Relaxed crystal structures

PbC2O4 (P-1), relaxed in r2SCAN+rVV10:
{"group": "P-1", "cell": {"a": 5.426, "b": 5.559, "c": 6.874, "alpha": 70.62, "beta": 88.91, "gamma": 67.35}, "sites": [["Pb", "2i", 0.2301, 0.0882, 0.2426], ["C", "2i", 0.148, 0.4511, 0.5476], ["C", "2i", 0.375, 0.6238, 0.0041], ["O", "2i", 0.1975, 0.5887, 0.6402], ["O", "2i", 0.1831, 0.575, 0.0882], ["O", "2i", 0.3188, 0.2361, 0.5219], ["O", "2i", 0.3746, 0.8621, 0.9251]]}

Mg2TiO4 (Imma), relaxed in r2SCAN+rVV10:
{"group": "Imma", "cell": {"a": 5.916, "b": 5.959, "c": 8.443}, "sites": [["Ti", "4a", 0, 0, 0], ["Mg", "4d", 0.25, 0.25, 0.75], ["Mg", "4e", 0, 0.25, 0.3642], ["O", "8h", 0, 0.9854, 0.2275], ["O", "8i", 0.2251, 0.25, 0.9977]]}

Mg2HfO4 (Imma), relaxed in r2SCAN+rVV10:
{"group": "Imma", "cell": {"a": 6.024, "b": 6.256, "c": 8.629}, "sites": [["Hf", "4a", 0, 0, 0], ["Mg", "4d", 0.25, 0.25, 0.75], ["Mg", "4e", 0, 0.25, 0.3654], ["O", "8h", 0, 0.9824, 0.238], ["O", "8i", 0.2316, 0.25, 0.9964]]}

Ca2CO4 (Fddd), relaxed in r2SCAN+rVV10:
{"group": "Fddd", "origin": 2, "cell": {"a": 5.752, "b": 11.98, "c": 9.243}, "sites": [["C", "8a", 0.125, 0.125, 0.125], ["Ca", "16g", 0.125, 0.125, 0.4376], ["O", "32h", 0.9812, 0.0601, 0.2151]]}

CdC2O4 (I41/amd), relaxed in r2SCAN+rVV10:
{"group": "I4_1/amd", "origin": 2, "cell": {"a": 6.804, "c": 7.067}, "sites": [["Cd", "4a", 0, 0.75, 0.125], ["C", "8e", 0, 0.25, 0.2674], ["O", "16h", 0, 0.0888, 0.1811]]}

Ca2HfO4 (P21/c), relaxed in r2SCAN+rVV10:
{"group": "P2_1/c", "cell": {"a": 6.551, "b": 5.63, "c": 5.744, "beta": 114.32}, "sites": [["Hf", "2a", 0, 0, 0], ["Ca", "4e", 0.3053, 0.9871, 0.6946], ["O", "4e", 0.0646, 0.1968, 0.3319], ["O", "4e", 0.3331, 0.9066, 0.1179]]}
